Relaxed point defects in Y2Fe3Si6 (P-3m1)

Each is one defect in a periodic cell, named by the atoms that it adds and removes. Nearby atoms may have rearranged, and its site needn't be the most stable one. Unless it was free, the lattice is the bulk crystal's, which may come from another functional.

Ga in place of one Y atom (Fe24GaSi48Y15, net moment 0.5 μB), relaxed in r2SCAN:
88
Lattice="7.7665 -6.6871 -0.0194 -7.7665 -6.6871 -0.0194 0 13.3367 -12.9256" pbc="T T T"
Fe -1.905 3.288 -12.924
Fe -1.979 9.975 -12.905
Fe 1.942 10.014 -12.918
Si 0.067 2.131 -12.333
Si -1.935 5.537 -12.325
Si 1.942 5.527 -12.325
Si 5.818 5.537 -12.325
Si -5.825 5.592 -12.339
Si -3.95 8.818 -12.313
Si -0.006 8.886 -12.306
Si 3.889 8.886 -12.306
Y 0.006 -2.231 -10.449
Y -1.931 1.086 -10.441
Y 0.014 4.408 -10.436
Y 3.869 4.408 -10.436
Y -3.889 4.456 -10.429
Y -1.952 7.773 -10.422
Y 1.942 7.786 -10.418
Ga 1.942 1.128 -9.767
Si -3.883 -0.019 -8.521
Si -1.927 3.312 -8.514
Si 5.81 3.312 -8.514
Si -5.825 3.355 -8.513
Si -0.001 6.669 -8.502
Si -0.022 -0.022 -8.442
Si 3.905 -0.022 -8.442
Si 1.942 3.343 -8.419
Fe 0.001 -4.466 -8.121
Fe -1.935 -1.13 -8.121
Fe 1.942 -1.067 -8.118
Fe -3.885 2.221 -8.102
Fe 0.032 2.198 -8.091
Fe 3.852 2.198 -8.091
Fe 1.942 5.548 -8.102
Fe -1.948 5.558 -8.102
Si 0.004 -2.259 -7.195
Si 3.88 -2.259 -7.195
Si -3.865 -2.234 -7.191
Si -5.825 1.1 -7.196
Si -1.958 1.108 -7.183
Si 5.841 1.108 -7.183
Si -0.018 4.454 -7.172
Si 1.942 1.106 -7.071
Si 0.004 -4.482 -5.814
Si -5.825 -1.134 -5.811
Si -1.934 -1.132 -5.807
Si 1.942 -1.141 -5.794
Si 5.817 -1.132 -5.807
Si -3.887 2.205 -5.795
Si -0.008 2.214 -5.776
Si 3.892 2.214 -5.776
Fe -1.945 -5.594 -4.906
Fe 1.942 -5.598 -4.913
Fe -3.88 -2.25 -4.897
Fe 0.004 -2.249 -4.899
Fe 3.879 -2.249 -4.899
Fe -1.938 1.094 -4.886
Fe -0.003 4.437 -4.878
Fe 1.942 1.095 -4.819
Si -0.002 -6.702 -4.503
Si -1.937 -3.359 -4.489
Si 1.942 -3.365 -4.49
Si 5.82 -3.359 -4.489
Si -5.825 -3.347 -4.477
Si -3.881 -0.014 -4.484
Si -0.005 -0.02 -4.466
Si 3.888 -0.02 -4.466
Y -1.932 -7.821 -2.566
Y 1.942 -7.791 -2.568
Y 0.002 -4.476 -2.559
Y 3.881 -4.476 -2.559
Y -3.888 -4.471 -2.548
Y -1.951 -1.134 -2.547
Y 1.942 -1.141 -2.536
Y 0.005 2.217 -2.529
Si -3.864 -8.941 -0.665
Si 0.004 -8.909 -0.667
Si 3.879 -8.909 -0.667
Si -1.936 -5.577 -0.658
Si 5.819 -5.577 -0.658
Si -5.825 -5.59 -0.647
Si 1.942 -5.556 -0.644
Si -0.019 -2.254 -0.646
Fe 1.942 -10.033 -0.071
Fe -3.868 -6.71 -0.081
Fe -0.016 -0.023 -0.062
Fe 0.007 -6.678 -0.026
Fe 3.876 -6.678 -0.026

Ga in place of one Fe atom (Fe23GaSi48Y16, net moment 0.1 μB), relaxed in r2SCAN:
88
Lattice="7.7665 -6.6871 -0.0194 -7.7665 -6.6871 -0.0194 0 13.3367 -12.9256" pbc="T T T"
Fe -1.941 3.308 -12.942
Fe 1.947 3.309 -12.94
Si 0.003 2.197 -12.306
Si -5.828 5.541 -12.328
Si -1.939 5.543 -12.318
Si 1.945 5.543 -12.318
Si 5.834 5.541 -12.329
Si -3.874 8.882 -12.311
Si 0.003 8.872 -12.323
Si 3.88 8.882 -12.31
Y 0.003 -2.299 -10.479
Y -3.916 4.453 -10.458
Y 3.923 4.453 -10.458
Y -1.963 1.08 -10.42
Y 1.968 1.079 -10.421
Y 0.003 4.461 -10.409
Y -1.936 7.789 -10.412
Y 1.941 7.79 -10.412
Si 0.002 -0.192 -8.565
Si -3.933 -0.039 -8.513
Si 3.937 -0.039 -8.513
Si -5.816 3.329 -8.48
Si 5.822 3.328 -8.48
Si -2.078 3.401 -8.545
Si 2.085 3.401 -8.544
Si 0.003 6.721 -8.491
Ga 0.003 2.204 -8.325
Fe 0.003 -4.444 -8.102
Fe -1.963 -1.118 -8.078
Fe 1.967 -1.117 -8.077
Fe -3.883 2.199 -8.066
Fe 3.889 2.199 -8.067
Fe -1.904 5.556 -8.052
Fe 1.909 5.555 -8.052
Si 0.002 -2.264 -7.166
Si -3.868 -2.238 -7.166
Si 3.872 -2.238 -7.166
Si -5.832 1.108 -7.168
Si 5.838 1.108 -7.167
Si -2.11 1.009 -7.137
Si 2.116 1.009 -7.136
Si 0.002 4.623 -7.109
Si 0.003 -4.483 -5.795
Si -1.937 -1.163 -5.77
Si 1.942 -1.163 -5.77
Si -5.8 -1.118 -5.767
Si 5.806 -1.117 -5.767
Si -3.911 2.22 -5.76
Si 3.917 2.22 -5.759
Si 0.003 2.208 -5.694
Fe -1.936 -5.593 -4.877
Fe 1.942 -5.593 -4.878
Fe 0.002 -2.251 -4.871
Fe -3.879 -2.249 -4.867
Fe 3.884 -2.249 -4.867
Fe -1.928 1.099 -4.904
Fe 1.935 1.099 -4.903
Fe 0.003 4.42 -4.878
Si 0.003 -6.711 -4.479
Si -5.814 -3.359 -4.466
Si -1.935 -3.361 -4.456
Si 1.94 -3.361 -4.456
Si 5.82 -3.359 -4.467
Si -3.875 -0.008 -4.458
Si 0.003 -0.02 -4.461
Si 3.882 -0.008 -4.458
Y -1.934 -7.818 -2.553
Y 1.94 -7.818 -2.552
Y -3.881 -4.473 -2.54
Y 0.003 -4.473 -2.542
Y 3.887 -4.474 -2.54
Y -1.943 -1.119 -2.537
Y 1.949 -1.119 -2.537
Y 0.003 2.214 -2.496
Si -3.881 -8.916 -0.658
Si 3.887 -8.916 -0.659
Si 0.003 -8.92 -0.644
Si -5.818 -5.57 -0.635
Si -1.938 -5.576 -0.648
Si 1.944 -5.576 -0.648
Si 5.824 -5.57 -0.635
Si 0.003 -2.225 -0.645
Fe -7.764 -6.678 -0.026
Fe -3.879 -6.685 -0.022
Fe 0.003 -6.691 -0.02
Fe 3.885 -6.685 -0.021
Fe -1.935 -3.341 -0.023
Fe 1.941 -3.341 -0.023

Ga in place of one Si atom (Fe24GaSi47Y16, net moment 0.2 μB), relaxed in r2SCAN:
88
Lattice="7.7665 -6.6871 -0.0194 -7.7665 -6.6871 -0.0194 0 13.3367 -12.9256" pbc="T T T"
Si -5.821 5.531 -12.322
Si -1.942 5.545 -12.32
Si 1.942 5.545 -12.32
Si 5.821 5.531 -12.322
Si -3.878 8.878 -12.315
Si 0 8.879 -12.313
Si 3.878 8.878 -12.315
Ga 0 2.186 -12.209
Y 0 -2.261 -10.444
Y -1.986 1.062 -10.402
Y 1.986 1.062 -10.402
Y -3.881 4.429 -10.424
Y 3.881 4.429 -10.424
Y 0 4.478 -10.393
Y -1.939 7.778 -10.41
Y 1.939 7.778 -10.41
Si -3.894 -0.029 -8.488
Si 0 -0.026 -8.503
Si 3.894 -0.029 -8.488
Si -5.824 3.321 -8.489
Si -1.942 3.319 -8.49
Si 1.942 3.319 -8.49
Si 5.824 3.321 -8.489
Si 0 6.674 -8.468
Fe 0 -4.47 -8.103
Fe -1.944 -1.133 -8.095
Fe 1.944 -1.133 -8.095
Fe -3.885 2.211 -8.085
Fe 0 2.209 -8.086
Fe 3.885 2.211 -8.085
Fe -1.937 5.554 -8.07
Fe 1.937 5.554 -8.07
Si -3.884 -2.251 -7.181
Si 3.884 -2.251 -7.181
Si 0 -2.245 -7.183
Si -5.826 1.098 -7.17
Si -1.943 1.095 -7.174
Si 1.943 1.095 -7.174
Si 5.826 1.098 -7.17
Si 0 4.436 -7.16
Si 0 -4.475 -5.801
Si -5.826 -1.134 -5.788
Si -1.942 -1.132 -5.793
Si 1.942 -1.132 -5.793
Si 5.826 -1.134 -5.788
Si -3.884 2.211 -5.782
Si 0 2.211 -5.783
Si 3.884 2.211 -5.782
Fe -1.942 -5.593 -4.888
Fe 1.942 -5.593 -4.888
Fe -3.881 -2.249 -4.878
Fe 0 -2.248 -4.881
Fe 3.881 -2.249 -4.878
Fe -1.941 1.096 -4.872
Fe 1.941 1.096 -4.872
Fe 0 4.437 -4.858
Si 0 -6.702 -4.487
Si -5.824 -3.357 -4.473
Si -1.939 -3.358 -4.479
Si 1.939 -3.358 -4.479
Si 5.824 -3.357 -4.473
Si -3.882 -0.013 -4.469
Si 0 -0.012 -4.468
Si 3.882 -0.013 -4.469
Y -1.943 -7.805 -2.559
Y 1.943 -7.805 -2.559
Y -3.876 -4.469 -2.55
Y 0 -4.478 -2.549
Y 3.876 -4.469 -2.55
Y -1.938 -1.126 -2.543
Y 1.938 -1.126 -2.543
Y 0 2.222 -2.526
Si -3.899 -8.908 -0.664
Si 0 -8.905 -0.653
Si 3.899 -8.908 -0.664
Si -5.822 -5.575 -0.648
Si -1.942 -5.575 -0.643
Si 1.942 -5.575 -0.643
Si 5.822 -5.575 -0.648
Si 0 -2.253 -0.648
Fe -1.975 -10.006 -0.066
Fe 1.975 -10.006 -0.066
Fe -3.887 -6.684 -0.021
Fe 0 -6.683 -0.019
Fe 3.887 -6.684 -0.021
Fe -1.941 -3.347 -0.016
Fe 1.941 -3.347 -0.016
Fe 0 -0.048 -0.041
